Relaxed structures: amorphous SiO2/HfO2 with an oxide layer of 50% Ac and 50% Ce

Each slab has the added oxide between SiO2 below and HfO2 above. Learned potentials melted, quenched and relaxed it. DFT then relaxed only its middle, for up to 12 steps.

A slab (Ac4Ce4Hf24O110Si24), relaxed in r2SCAN:
166
Lattice="10.5 0 0 0 10.5 0 0 0 30" pbc="T T F"
O 3.287 2.171 5.431
O 3.533 9.895 5.375
O 1.272 0.677 5.464
O 3.229 7.18 5.724
O 9.991 2.781 5.818
O 2.45 4.68 5.941
Si 2.821 0.724 5.978
O 5.011 3.895 6.118
O 9.232 0.253 6.167
Si 0.002 1.269 6.225
O 7.404 2.807 6.274
Si 3.462 3.5 6.338
Si 3.416 8.642 6.405
Si 2.376 6.126 6.636
Si 8.826 3.444 6.745
O 8.62 5.064 6.844
O 0.836 6.633 6.798
Si 6.089 3.212 7.122
O 1.993 8.897 7.201
O 4.726 8.61 7.338
O 7.237 9.408 7.292
O 6.768 6.92 7.538
Si 8.752 9.887 7.466
O 3.221 0.674 7.584
O 9.786 8.64 7.639
Si 0.744 7.982 7.728
O 0.48 1.343 7.784
O 5.498 1.942 7.944
O 3.233 3.182 7.937
Si 7.53 5.58 7.96
Si 6.188 8.374 7.956
O 6.457 4.384 8.173
O 3.021 6.167 8.15
O 9.069 2.975 8.287
Si 3.953 1.817 8.486
O 8.807 0.345 8.786
Si 9.789 1.639 8.845
O 1.175 7.613 9.274
O 8.213 5.796 9.41
Si 2.534 6.741 9.571
O 6.088 8.63 9.559
O 3.55 1.681 10.013
O 3.794 7.53 10.192
O 10.384 1.66 10.356
O 2.25 5.541 10.57
Si 4.931 8.519 10.71
Si 8.21 5.422 10.979
O 4.175 9.9 11
Si 4.225 0.992 11.313
O 5.763 1.452 11.326
O 9.702 4.89 11.337
O 6.979 4.437 11.427
O 7.998 6.819 11.813
O 4.306 4.423 11.851
Si 2.89 5.223 12.035
O 5.749 8.17 12.07
Ce 0.87 0.838 12.185
Ce 7.371 0.535 12.328
O 9.368 10.16 12.408
O 3.297 1.295 12.594
O 1.579 4.373 12.629
Si 5.782 4.439 12.576
Si 0.123 5.133 12.662
O 3.179 6.489 12.938
Si 6.819 7.226 12.869
O 8.373 2.27 12.964
O 0.285 6.68 13.065
O 1.25 9.587 13.226
O 6.104 5.86 13.373
O 5.741 3.24 13.646
Ce 9.942 8.556 13.844
O 9.725 4.427 13.853
O 6.135 0.22 13.972
O 0.26 1.932 13.961
O 7.567 8.117 14.003
Si 9.388 2.822 14.064
Ce 4.539 1.72 14.685
Ac 2.647 7.011 15.102
O 2.654 2.566 15.541
O 8.967 2.803 15.61
O 5.003 7.37 15.728
O 10.414 7.373 15.723
O 10.008 9.928 15.738
O 3.698 10.294 15.785
O 4.021 4.81 15.948
O 1.411 4.931 15.988
Ac 6.405 9.299 16.076
Si 2.675 3.994 16.333
O 5.809 1.462 16.442
Ac 9.301 5.206 16.444
Ac 0.376 1.636 16.675
O 6.865 4.333 16.904
Hf 5.493 5.898 16.97
O 2.017 8.759 17.06
O 7.181 7.039 17.242
Hf 10.402 8.687 17.241
Si 3.233 9.857 17.269
Hf 6.876 2.495 17.741
O 8.541 1.334 17.812
O 2.633 3.506 17.894
O 8.45 9.129 17.877
O 10.23 3.623 18.073
O 4.628 9.502 18.071
O 4.054 6.497 18.217
O 2.556 0.424 18.327
O 9.777 6.915 18.362
O 0.063 10.315 18.775
O 5.166 3.331 18.965
Hf 7.8 7.501 19.133
O 6.551 1.041 19.339
Hf 8.392 0.078 19.362
O 7.816 3.432 19.498
O 6.577 6.003 19.641
Hf 3.124 3.29 19.725
Hf 9.867 3.308 19.928
O 1.747 5.475 19.922
Hf 3.31 6.841 19.923
O 1.645 8.237 19.902
O 6.827 9.1 19.878
Hf 5.157 10.237 19.934
Hf 1.505 0.156 20.033
O 1.323 2.175 20.014
Hf 0.236 6.806 20.156
Hf 6.24 4.231 20.331
O 3.84 1.409 20.525
O 9.26 8.349 20.522
O 9.278 1.46 20.614
O 4.124 4.963 20.614
O 9.464 5.176 20.619
O 4.076 8.622 20.615
O 0.154 3.325 22.222
O 5.402 3.33 22.206
O 0.154 6.827 22.223
O 5.403 6.832 22.202
O 0.152 10.323 22.219
O 5.401 10.333 22.205
O 2.876 3.33 22.404
O 8.128 3.333 22.41
O 2.873 6.83 22.399
O 8.13 6.835 22.411
O 2.874 10.327 22.401
O 8.126 10.337 22.412
Hf 3.993 1.58 22.687
Hf 9.244 1.583 22.706
Hf 3.992 5.082 22.686
Hf 9.245 5.083 22.706
Hf 3.992 8.58 22.684
Hf 9.244 8.586 22.705
Hf 1.413 3.327 23.801
Hf 6.654 3.334 23.794
Hf 1.412 6.828 23.801
Hf 6.654 6.835 23.791
Hf 1.412 10.326 23.799
Hf 6.653 10.335 23.794
O 0.122 1.577 24.175
O 2.564 1.577 24.218
O 5.363 1.587 24.162
O 7.804 1.587 24.229
O 0.117 5.076 24.179
O 2.56 5.081 24.218
O 5.362 5.087 24.16
O 7.802 5.085 24.223
O 0.117 8.584 24.178
O 2.561 8.575 24.219
O 5.362 8.585 24.158
O 7.802 8.586 24.224

A slab (Ac4Ce4Hf24O110Si24), relaxed in r2SCAN:
166
Lattice="10.5 0 0 0 10.5 0 0 0 30" pbc="T T F"
O 6.418 1.572 5.408
O 6.151 4.342 5.434
O 4.098 6.416 5.409
O 1.29 6.825 5.453
O 8.534 3.008 5.581
O 9.166 7.465 5.553
O 7.341 9.453 5.715
O 0.769 2.7 5.98
Si 6.956 3.012 5.977
O 10.021 4.987 6.043
Si 5.498 5.743 6.041
O 6.619 6.899 5.985
O 4.811 10.078 5.973
Si 2.75 7.057 6.148
Si 6.309 0.128 6.167
Si 10.364 6.546 6.183
Si 7.791 7.989 6.268
O 2.642 0.963 6.438
Si 9.867 3.431 6.388
O 2.774 8.665 6.379
Si 3.431 10.082 6.802
Si 2.055 2.389 6.936
O 3.116 3.634 6.957
O 5.06 5.32 7.548
O 2.64 6.227 7.542
O 6.863 2.955 7.611
O 6.517 0.387 7.752
O 10.346 6.828 7.794
Si 3.524 4.917 7.901
O 8.091 8.083 7.876
O 9.66 3.035 7.963
O 3.594 10.123 8.408
O 1.585 2.335 8.494
Si 6.589 1.735 8.638
Si 9.029 7.041 8.715
O 8.13 5.674 8.889
O 5.052 1.973 9.22
Si 0.091 2.413 9.177
O 3.615 4.31 9.439
O 3.459 7.643 9.602
O 10.453 0.798 9.721
Si 3.515 9.295 9.774
O 7.542 2.147 9.894
Si 4.392 3.087 10.203
O 6.048 6.701 10.193
O 8.94 7.424 10.295
O 10.384 3.327 10.445
Si 7.656 6.317 10.466
O 2.277 10.005 10.478
Si 4.705 7.439 10.67
O 4.813 9.108 10.817
Si 0.852 0.132 10.888
Si 7.282 3.323 11.013
O 5.673 3.694 11.05
O 7.852 4.871 11.246
O 3.487 2.353 11.326
O 0.264 9.387 11.757
O 1.2 1.284 11.989
O 4.15 6.637 12.004
O 7.446 7.151 12.222
O 1.569 5.42 12.262
O 7.853 2.719 12.362
Si 2.676 1.694 12.569
Ac 10.324 3.745 12.708
Si 2.757 6.221 12.901
O 7.98 9.835 12.865
Si 8.204 8.288 13.077
Si 0.645 8.601 13.107
O 3.468 0.401 13.223
O 2.103 7.79 13.181
O 9.768 7.806 13.437
Ac 6.141 5.45 13.596
O 2.256 2.765 13.689
Ac 7.042 1.298 14.005
O 3.46 5.541 14.194
O 5.47 3.311 14.307
O 9.414 2.036 14.441
O 8.661 5.072 14.43
O 0.888 9.502 14.456
O 7.669 8.108 14.69
Ce 3.305 9.448 14.816
O 5.125 7.545 15.13
Ac 3.529 3.376 15.526
O 5.684 9.986 15.524
Si 6.341 8.47 15.598
O 3.018 0.656 15.947
Ce 9.699 9.079 16.033
Hf 9.617 1.934 16.324
Hf 9.073 5.215 16.263
O 10.267 6.975 16.349
O 8.22 0.366 16.353
O 0.336 3.678 16.622
O 0.386 0.389 16.729
O 8.207 3.389 16.812
O 5.631 2.376 16.888
O 7.242 5.725 17.043
O 7.082 8.38 17.066
O 2.226 8.732 17.055
Hf 2.136 0.159 17.7
Ce 6.218 0.372 17.791
Hf 6.576 3.805 17.916
O 4.925 5.34 18.242
O 4.152 0.841 18.273
Ce 1.084 7.073 18.282
O 10.148 8.759 18.296
O 9.926 5.355 18.44
O 9.769 1.992 18.509
Hf 6.289 6.982 18.469
O 5.071 8.646 18.48
Hf 0.587 3.559 18.662
O 2.004 2.124 18.845
O 2.11 4.925 18.823
O 7.005 2.192 19.115
O 7.794 10.294 19.464
O 7.143 4.844 19.604
O 7.813 7.346 19.701
O 2.418 10.137 19.708
O 2.624 7.216 19.767
Hf 3.779 5.367 19.899
Hf 3.579 1.584 20.045
Hf 9.135 8.901 20.021
Hf 8.697 1.569 20.051
Hf 8.86 5.529 20.13
Hf 3.897 8.819 20.057
O 4.384 3.459 20.379
O 9.972 3.638 20.494
O 5.053 6.954 20.487
O 10.249 7.11 20.526
O 4.902 0.081 20.619
O 10.076 0.101 20.623
O 3.689 1.803 22.188
O 8.939 1.803 22.191
O 3.689 5.305 22.188
O 8.939 5.304 22.191
O 3.69 8.803 22.188
O 8.939 8.801 22.19
O 0.967 1.8 22.39
O 6.218 1.802 22.386
O 0.967 5.3 22.389
O 6.218 5.301 22.385
O 0.968 8.8 22.387
O 6.217 8.802 22.385
Hf 10.356 0.048 22.675
Hf 5.107 0.053 22.672
Hf 10.355 3.549 22.676
Hf 5.106 3.553 22.671
Hf 10.355 7.049 22.676
Hf 5.105 7.052 22.671
Hf 2.442 1.8 23.775
Hf 7.692 1.801 23.776
Hf 2.443 5.299 23.776
Hf 7.692 5.301 23.776
Hf 2.444 8.798 23.774
Hf 7.691 8.801 23.775
O 3.74 0.051 24.145
O 8.988 0.05 24.148
O 3.738 3.552 24.144
O 8.988 3.553 24.149
O 3.739 7.052 24.147
O 1.298 0.049 24.201
O 6.547 0.052 24.197
O 1.297 3.55 24.203
O 6.547 3.553 24.199
O 1.299 7.049 24.2
O 6.547 7.052 24.197
O 8.988 7.052 24.15

A slab (Ac4Ce4Hf24O110Si24), relaxed in r2SCAN:
166
Lattice="10.5 0 0 0 10.5 0 0 0 29" pbc="T T F"
O 2.559 4.74 5.003
O 4.433 6.752 5.017
O 5.259 4.156 5.073
O 10.474 4.151 5.34
O 2.59 8.597 5.45
Si 4.066 5.213 5.451
O 5.133 9.379 5.513
O 5.955 1.586 5.558
O 10.284 9.016 5.728
O 7.864 3.404 5.751
Si 6.244 3.152 5.938
Si 4.122 8.143 5.856
Si 1.242 4.993 5.955
O 0.971 6.608 5.986
O 7.634 10.082 6.014
Si 6.064 0.06 6.171
Si 1.165 8.214 6.158
Si 9.262 3.897 6.415
Si 8.955 9.348 6.654
O 3.843 5.244 7.05
O 9.126 5.378 7.057
O 8.441 7.936 7.228
O 5.896 3.523 7.483
O 1.379 4.453 7.507
O 4.256 7.725 7.455
O 9.848 2.943 7.63
O 5.434 0.229 7.671
O 1.408 8.662 7.691
O 6.817 6.023 7.831
Si 8.358 6.497 7.907
O 9.446 10.3 7.868
Si 3.867 6.323 8.244
Si 6.134 4.733 8.545
Si 0.545 3.571 8.604
O 7.855 1.708 9.083
O 2.602 6.723 9.122
Si 5.737 9.903 9.149
Si 8.609 0.268 9.184
O 4.796 5.381 9.206
Si 1.657 8.056 9.174
O 7.354 9.763 9.327
O 1.537 2.652 9.466
O 8.648 6.557 9.474
O 7.286 4.22 9.568
O 5.306 8.377 9.64
O 10.438 4.654 9.662
O 0.391 7.396 9.902
O 2.274 9.212 10.145
O 5.005 0.343 10.23
Si 7.483 2.781 10.23
Si 9.967 6.093 10.267
O 9.568 0.356 10.512
O 6.043 2.598 10.955
Si 1.978 2.841 11.043
Si 5.39 7.597 11.101
O 3.44 2.201 11.227
O 8.708 2.727 11.313
Si 4.894 1.476 11.363
O 5.85 6.113 11.361
O 3.781 7.654 11.648
Si 9.719 1.456 11.724
O 2.048 4.344 11.659
Si 2.695 8.937 11.708
O 0.733 2.111 11.828
O 9.799 5.999 11.852
O 6.212 8.582 12.073
O 1.52 8.041 12.382
Hf 2.403 6.088 12.604
O 3.145 10.127 12.633
O 5.29 1.166 12.866
O 9.391 1.049 13.212
Ac 5.75 4.523 13.166
Ce 10.013 7.732 13.451
Si 6.506 8.212 13.642
O 8.036 8.765 13.776
Ac 10.084 3.977 13.871
O 3.711 5.662 13.921
O 1.061 6.087 13.969
O 6.271 6.71 14.175
Hf 4.197 0.251 14.358
O 7.618 3.807 14.363
O 5.376 9.021 14.489
O 9.187 6.215 14.659
O 3.497 2.067 14.86
O 0.055 9.149 15.151
Ac 8.502 0.153 15.316
O 5.851 0.781 15.595
O 2.995 9.637 15.717
O 1.3 3.71 15.78
O 9.288 2.903 15.941
Ac 4.339 7.139 15.914
O 5.418 4.218 15.974
Hf 7.354 3.622 16.311
Ce 3.406 3.377 16.461
O 8.097 8.261 16.622
Ce 9.762 6.718 16.686
Hf 1.302 9.963 16.718
Si 5.98 0.8 17.197
O 10.041 0.715 17.316
O 1.932 1.487 17.297
O 7.416 1.641 17.349
Hf 0.264 2.953 17.316
O 8.057 5.186 17.27
O 2.924 5.519 17.422
O 0.699 8.155 17.529
O 4.908 1.835 17.835
O 6.136 9.867 17.89
O 0.103 5.029 18.007
O 5.645 6.995 17.951
Hf 7.289 8.217 18.379
O 9.056 7.072 18.739
O 1.842 9.856 18.741
O 9.235 3.091 18.85
O 1.645 3.254 18.99
Hf 8.792 1.104 19.086
O 8.698 9.556 19.134
Hf 2.074 5.225 19.237
O 4.12 4.072 19.306
O 6.732 4.115 19.278
Hf 8.655 5.027 19.274
Hf 2.002 1.258 19.384
Hf 5.329 5.732 19.488
Ce 0.156 8.615 19.631
Hf 5.402 2.558 19.691
O 0.108 1.014 20.064
O 7.079 1.424 20.069
O 0.566 6.517 20.079
O 3.562 6.471 20.078
O 7.139 6.543 20.067
O 3.795 1.38 20.151
O 1.939 5.087 21.726
O 5.44 5.088 21.726
O 8.941 5.087 21.725
O 1.94 10.336 21.727
O 5.439 10.337 21.727
O 8.942 10.336 21.728
O 1.94 2.362 21.919
O 5.44 2.362 21.922
O 8.938 2.363 21.919
O 1.939 7.614 21.918
O 5.44 7.614 21.921
O 8.939 7.613 21.919
Hf 0.188 1.247 22.209
Hf 3.689 1.247 22.21
Hf 7.189 1.248 22.21
Hf 0.189 6.498 22.208
Hf 3.689 6.498 22.208
Hf 7.189 6.498 22.209
Hf 1.94 3.833 23.309
Hf 5.44 3.834 23.309
Hf 8.939 3.834 23.309
Hf 1.94 9.083 23.31
Hf 5.441 9.084 23.311
Hf 8.941 9.083 23.311
O 0.189 2.686 23.732
O 3.69 2.686 23.735
O 7.189 2.686 23.737
O 0.189 5.128 23.682
O 3.689 5.128 23.682
O 7.191 5.127 23.682
O 0.19 7.935 23.734
O 3.689 7.936 23.734
O 7.19 7.935 23.736
O 0.19 10.378 23.684
O 3.689 10.377 23.685
O 7.189 10.376 23.684

A slab (Ac4Ce4Hf24O110Si24), relaxed in r2SCAN:
166
Lattice="10.5 0 0 0 10.5 0 0 0 30" pbc="T T F"
O 8.712 0.802 5.445
O 3.571 0.845 5.612
O 0.924 1.578 5.559
O 3.072 6.178 5.601
O 9.361 3.34 5.687
O 2.744 3.464 5.701
O 6.132 10.405 5.843
O 8.337 8.736 5.886
Si 9.87 1.815 6.024
O 0.664 5.128 6.008
Si 2.43 1.911 6.129
O 8.807 6.131 6.096
O 4.128 8.732 6.071
Si 2.249 4.91 6.249
Si 7.721 10.218 6.188
Si 9.651 4.77 6.431
Si 4.583 10.281 6.37
Si 3.612 7.319 6.657
Si 8.448 7.494 6.927
O 4.711 6.505 7.535
O 9.931 1.533 7.628
O 7.008 7.413 7.62
O 2.352 7.602 7.667
O 2.51 1.845 7.756
O 7.852 10.403 7.801
O 2.392 4.998 7.874
O 4.439 0.126 7.973
O 9.295 4.494 8.003
O 9.434 7.773 8.204
O 7.606 2.42 8.297
O 6.715 4.896 8.385
Si 6.062 6.389 8.395
Si 8.604 1.15 8.482
Si 2.115 6.365 8.705
Si 3.667 1.329 8.774
Si 7.96 3.932 8.755
O 4.771 2.489 9.15
O 0.66 6.569 9.515
Si 10.037 7.807 9.686
O 9.047 0.771 9.975
O 3.06 6.234 9.974
O 5.868 6.802 9.966
O 0.295 9.241 9.958
O 3.619 0.577 10.252
O 8.356 3.924 10.312
Si 4.549 3.06 10.678
Si 10.236 0.023 10.81
O 8.896 7.678 10.813
O 5.118 4.507 10.913
O 1.019 1.006 10.99
O 2.917 3.079 11.176
O 0.433 3.573 11.164
Si 5.444 6.027 11.351
Si 4.7 0.597 11.6
O 5.443 2.038 11.557
Si 9.308 3.693 11.603
Ce 1.815 5.631 11.635
Si 1.483 2.373 11.724
O 5.647 9.775 11.679
O 4.224 6.637 12.184
O 1.275 7.391 12.168
O 9.589 10.09 12.23
O 6.77 6.016 12.329
O 9.296 5.124 12.401
Ce 7.736 8.784 12.36
O 8.907 2.447 12.472
Ac 3.147 8.823 12.623
O 3.666 0.586 12.809
O 1.324 2.301 13.307
Si 8.043 5.645 13.331
O 1.837 5.225 13.866
O 8.338 7.159 13.888
O 7.672 9.622 14.231
Ac 9.297 1.2 14.406
O 7.845 4.598 14.515
O 3.318 7.412 14.629
O 2.038 9.886 14.803
Si 2.04 6.414 14.92
O 0.787 7.436 15.111
Ac 2.346 3.176 15.287
Si 1.002 8.966 15.651
O 4.252 1.59 15.786
O 10.008 9.526 15.841
O 10.433 3.141 15.97
O 7.825 2.279 16.071
Ce 8.288 7.928 16.08
O 2.577 5.723 16.291
Hf 3.368 0.014 16.412
Hf 8.636 4.067 16.367
O 8.892 6.137 16.419
Hf 4.179 7.121 16.492
O 5.698 6.028 16.571
O 4.897 9.021 16.555
O 1.901 1.313 17.018
O 1.801 8.954 17.097
Ac 5.947 2.13 17.597
O 7.168 4.226 18.018
O 7.103 0.033 18.245
O 4.237 0.213 18.341
Ce 0.47 2.293 18.334
O 9.525 3.866 18.321
O 9.345 7.94 18.266
O 4.445 4.083 18.403
O 6.844 7.505 18.42
O 4.211 7.295 18.513
O 9.914 0.318 18.553
Hf 5.857 5.627 18.681
Hf 0.415 9.048 18.735
Hf 5.764 9.173 18.747
O 1.549 4.35 18.781
O 1.3 7.089 18.996
Si 0.964 5.62 19.609
O 2.114 2.069 19.836
O 7.324 2.146 19.85
O 2.08 9.353 19.934
Hf 8.394 0.435 19.952
Hf 8.381 3.836 19.96
Hf 3.317 3.878 20.017
Hf 8.331 7.52 19.981
Hf 3.319 0.53 20.113
O 7.391 5.663 20.147
Hf 3.077 7.483 20.142
O 10.01 5.626 20.348
O 7.246 9.189 20.323
O 4.547 2.166 20.5
O 9.797 2.209 20.451
O 4.65 5.657 20.462
O 4.576 9.129 20.469
O 9.859 9.059 20.515
O 2.157 5.637 20.728
O 3.473 0.41 22.142
O 8.726 0.404 22.141
O 3.474 3.897 22.133
O 8.729 3.916 22.133
O 3.48 7.386 22.139
O 8.732 7.415 22.131
O 0.752 0.406 22.347
O 5.998 0.407 22.337
O 0.751 3.908 22.335
O 6.003 3.906 22.321
O 0.759 7.409 22.331
O 6.005 7.403 22.322
Hf 4.882 2.158 22.623
Hf 10.14 2.159 22.625
Hf 4.883 5.653 22.617
Hf 10.139 5.661 22.618
Hf 4.891 9.152 22.62
Hf 10.139 9.156 22.63
Hf 2.224 0.404 23.73
Hf 7.471 0.408 23.721
Hf 2.223 3.904 23.722
Hf 7.467 3.911 23.713
Hf 2.223 7.4 23.724
Hf 7.473 7.406 23.713
O 3.513 2.157 24.099
O 6.32 2.163 24.146
O 8.759 2.165 24.087
O 3.513 5.644 24.093
O 6.318 5.657 24.142
O 8.76 5.665 24.084
O 3.515 9.148 24.087
O 6.324 9.154 24.145
O 8.762 9.157 24.097
O 1.072 2.159 24.155
O 1.07 5.659 24.151
O 1.074 9.151 24.161

A slab (Ac4Ce4Hf24O110Si24), relaxed in r2SCAN:
166
Lattice="10.5 0 0 0 10.5 0 0 0 30" pbc="T T F"
O 4.519 5.859 5.406
O 6.736 7.377 5.545
O 4.384 8.617 5.508
O 4.951 3.143 5.741
O 5.227 0.574 5.943
O 8.844 5.83 5.883
Si 5.155 7.275 5.929
O 8.979 3.137 6.082
O 2.621 10.382 6.195
O 0.638 4.596 6.34
Si 4.517 4.554 6.397
Si 4.161 9.939 6.414
Si 8.043 7.101 6.48
O 9.036 8.365 6.542
O 8.569 0.456 6.588
O 1.422 2.11 6.65
Si 9.541 4.578 6.599
Si 5.426 1.963 6.758
Si 8.461 1.982 7.104
O 3.075 4.313 7.09
Si 1.598 0.597 7.23
Si 1.624 3.633 7.204
O 6.899 2.22 7.323
Si 9.264 9.726 7.378
O 0.322 10.137 7.423
O 5.689 4.797 7.504
O 5.017 7.252 7.555
O 7.51 6.721 7.977
O 4.508 1.939 8.111
O 4.37 9.854 8.054
O 9.303 4.631 8.232
Si 6.006 6.187 8.276
O 9.339 2.092 8.485
O 2.257 0.732 8.709
O 1.1 3.578 8.757
O 8.564 9.489 8.846
Si 3.866 0.668 8.895
Si 10.008 3.449 9.117
O 5.566 6.139 9.788
O 4.525 0.695 10.318
Si 8.852 9.072 10.412
Ac 6.397 2.012 10.64
O 10.453 8.776 10.633
O 9.721 3.559 10.686
O 7.904 7.841 10.789
O 5.306 3.943 11.14
Si 5.141 5.518 11.239
O 0.984 5.404 11.463
O 8.485 10.293 11.48
O 3.622 6.014 11.647
Si 10.054 4.734 11.775
O 8.787 5.658 11.762
O 1.959 10.206 11.782
Si 0.89 9.006 11.945
Si 7.726 6.854 12.103
O 6.233 6.247 12.195
Si 2.172 6.121 12.357
O 1.681 7.691 12.429
O 1.467 2.136 12.667
O 3.884 1.396 12.828
O 6.492 1.375 12.813
Si 2.398 0.805 12.91
O 10.351 9.472 13.149
Si 8.978 10.437 13.07
O 9.483 1.493 13.211
O 10.192 4.02 13.242
O 8.112 7.554 13.438
Si 0.194 2.487 13.562
Si 5.22 0.966 13.658
O 2.184 5.524 13.864
O 5.071 9.921 14.055
O 4.981 4.35 14.167
O 2.144 0.238 14.411
O 8.163 10.206 14.404
O 7.447 3.197 14.803
O 5.138 1.888 15.096
Si 5.913 3.41 15.086
O 0.487 2.533 15.156
Ce 0.532 5.135 15.549
Ce 4.105 5.732 15.543
O 10.335 7.152 15.547
O 5.558 7.243 15.645
Ce 1.018 8.943 15.649
O 2.795 7.61 15.662
Ac 7.932 8.057 15.704
Ce 4.489 9.142 15.932
Ac 8.566 1.667 16.119
Ac 2.693 1.957 16.433
O 5.701 4.133 16.549
O 2.492 4.469 16.503
O 9.502 4.353 16.59
O 9.788 9.825 16.609
O 6.332 9.825 16.691
O 2.58 10.017 16.788
O 4.317 5.744 18.259
O 0.789 5.764 18.288
O 7.793 5.751 18.324
O 4.36 0.536 18.401
O 0.928 0.596 18.442
O 7.97 0.568 18.387
O 4.049 3.14 18.376
O 0.908 3.223 18.387
O 7.846 3.195 18.371
O 0.919 8.535 18.412
O 4.382 8.54 18.384
O 7.938 8.518 18.447
Hf 6.104 4.562 18.581
Hf 2.547 4.608 18.719
Hf 9.553 4.588 18.661
Hf 9.693 9.845 18.748
Hf 6.189 9.882 18.742
Hf 2.62 9.856 18.866
Hf 7.827 7.15 19.925
Hf 0.824 7.162 19.909
Hf 4.362 7.161 19.892
Hf 4.358 1.946 19.966
Hf 7.895 1.939 19.967
Hf 0.868 1.968 19.987
O 6.062 6.045 20.087
O 2.59 6.082 20.123
O 9.574 6.06 20.126
O 6.149 0.845 20.171
O 9.638 0.814 20.217
O 2.631 0.834 20.272
O 6.044 3.372 20.294
O 2.569 3.386 20.431
O 9.602 3.353 20.361
O 2.631 8.554 20.409
O 6.111 8.572 20.362
O 9.659 8.576 20.382
O 0.862 2.199 22.077
O 4.354 2.197 22.078
O 7.849 2.197 22.079
O 0.858 7.455 22.052
O 4.352 7.45 22.056
O 7.85 7.452 22.053
O 0.859 4.726 22.262
O 4.354 4.723 22.273
O 7.855 4.723 22.268
O 0.861 9.982 22.25
O 4.363 9.98 22.253
O 7.859 9.98 22.251
Hf 2.61 8.863 22.532
Hf 6.109 8.862 22.535
Hf 9.609 8.866 22.531
Hf 2.606 3.608 22.564
Hf 6.104 3.609 22.566
Hf 9.607 3.611 22.56
Hf 0.858 6.204 23.641
Hf 4.354 6.204 23.648
Hf 7.856 6.203 23.643
Hf 0.862 0.941 23.655
Hf 4.361 0.941 23.657
Hf 7.859 0.941 23.656
O 2.608 2.235 24.039
O 6.104 2.237 24.04
O 9.608 2.237 24.03
O 2.604 7.495 24.01
O 6.104 7.496 24.011
O 9.606 7.495 24.003
O 2.603 5.053 24.085
O 6.106 5.056 24.083
O 9.608 5.056 24.077
O 2.612 10.291 24.069
O 6.113 10.292 24.074
O 9.611 10.293 24.069
